Relaxed crystal structures

Cr3B5 (P-62m), relaxed in r2SCAN:
{"group": "P-62m", "cell": {"a": 4.993, "c": 2.851}, "sites": [["Cr", "3f", 0.6588, 0, 0], ["B", "3g", 0.3086, 0, 0.5], ["B", "2d", "1/3", "2/3", 0.5]]}

CrB2 (Pbam), relaxed in r2SCAN:
{"group": "Pbam", "cell": {"a": 5.919, "b": 10.752, "c": 3.223}, "sites": [["Cr", "4g", 0.0835, 0.1432, 0], ["Cr", "4g", 0.1363, 0.4123, 0], ["B", "4h", 0.3088, 0.3142, 0.5], ["B", "4h", 0.3644, 0.4769, 0.5], ["B", "4h", 0.3856, 0.0572, 0.5], ["B", "4h", 0.5106, 0.2045, 0.5]]}

CrB2 (Pmmn), relaxed in r2SCAN:
{"group": "Pmmn", "origin": 2, "cell": {"a": 4.366, "b": 2.822, "c": 3.934}, "sites": [["Cr", "2a", 0.25, 0.25, 0.1226], ["B", "4f", 0.0494, 0.25, 0.6261]]}
